Relaxed crystal structures

C (R-3m), relaxed in r2SCAN+rVV10:
{"group": "R-3m", "cell": {"a": 2.455, "c": 10.049}, "sites": [["C", "6c", 0, 0, 0.1667]]}

BC3 (R-3m), relaxed in r2SCAN+rVV10:
{"group": "R-3m", "cell": {"a": 5.151, "c": 10.521}, "sites": [["B", "6c", 0, 0, 0.3329], ["C", "18h", 0.1585, 0.8415, 0]]}

LaC9 (P-3m1), relaxed in r2SCAN+rVV10:
{"group": "P-3m1", "cell": {"a": 4.289, "c": 13.044}, "sites": [["La", "2d", "1/3", "2/3", 0.1866], ["C", "6g", 0.3336, 0, 0], ["C", "12j", 0.3333, -0.0005, 0.3751]]}

ThC7 (C2/m), no spin, relaxed in r2SCAN+rVV10:
{"group": "C2/m", "cell": {"a": 7.462, "b": 4.246, "c": 10.831, "beta": 85.73}, "sites": [["Th", "4i", 0.3548, 0, 0.1234], ["C", "4i", 0.0826, 0, 0.0265], ["C", "8j", 0.3459, 0.333, 0.3521], ["C", "8j", 0.5124, 0.1665, 0.3523], ["C", "8j", 0.1792, 0.1671, 0.3524]]}

AcC9 (P-3m1), relaxed in r2SCAN+rVV10:
{"group": "P-3m1", "cell": {"a": 4.29, "c": 13.596}, "sites": [["Ac", "2d", "1/3", "2/3", 0.1894], ["C", "6g", 0.3336, 0, 0], ["C", "12j", 0.3333, -0.0006, 0.3808]]}

LaC9 (C2/m), no spin, relaxed in r2SCAN+rVV10:
{"group": "C2/m", "cell": {"a": 7.428, "b": 4.29, "c": 13.116, "beta": 96.24}, "sites": [["La", "4i", 0.2023, 0, 0.1862], ["C", "4g", 0, 0.1664, 0], ["C", "8j", 0.1668, 0.3332, 0], ["C", "8j", 0.0728, 0.1663, 0.3749], ["C", "8j", 0.0944, 0.3337, 0.6252], ["C", "8j", 0.2391, 0.3329, 0.3747]]}

LaC9 (P-3m1), relaxed in r2SCAN:
{"group": "P-3m1", "cell": {"a": 4.291, "c": 13.277}, "sites": [["La", "2d", "1/3", "2/3", 0.1845], ["C", "6g", 0.3336, 0, 0], ["C", "12j", 0.3333, -0.0005, 0.3703]]}

BC3 (R-3m), relaxed in rev-vdW-DF2:
{"group": "R-3m", "cell": {"a": 5.167, "c": 10.467}, "sites": [["B", "6c", 0, 0, 0.3329], ["C", "18h", 0.1587, 0.8413, -0.0001]]}

ThC8 (Pmmm), relaxed in r2SCAN+rVV10:
{"group": "Pmmm", "cell": {"a": 4.297, "b": 5.001, "c": 8.191}, "sites": [["Th", "1a", 0, 0, 0], ["Th", "1f", 0.5, 0.5, 0], ["C", "4w", 0.3319, 0, 0.3036], ["C", "4x", 0.3351, 0.5, 0.3131], ["C", "8A", 0.1689, 0.2501, 0.2986]]}
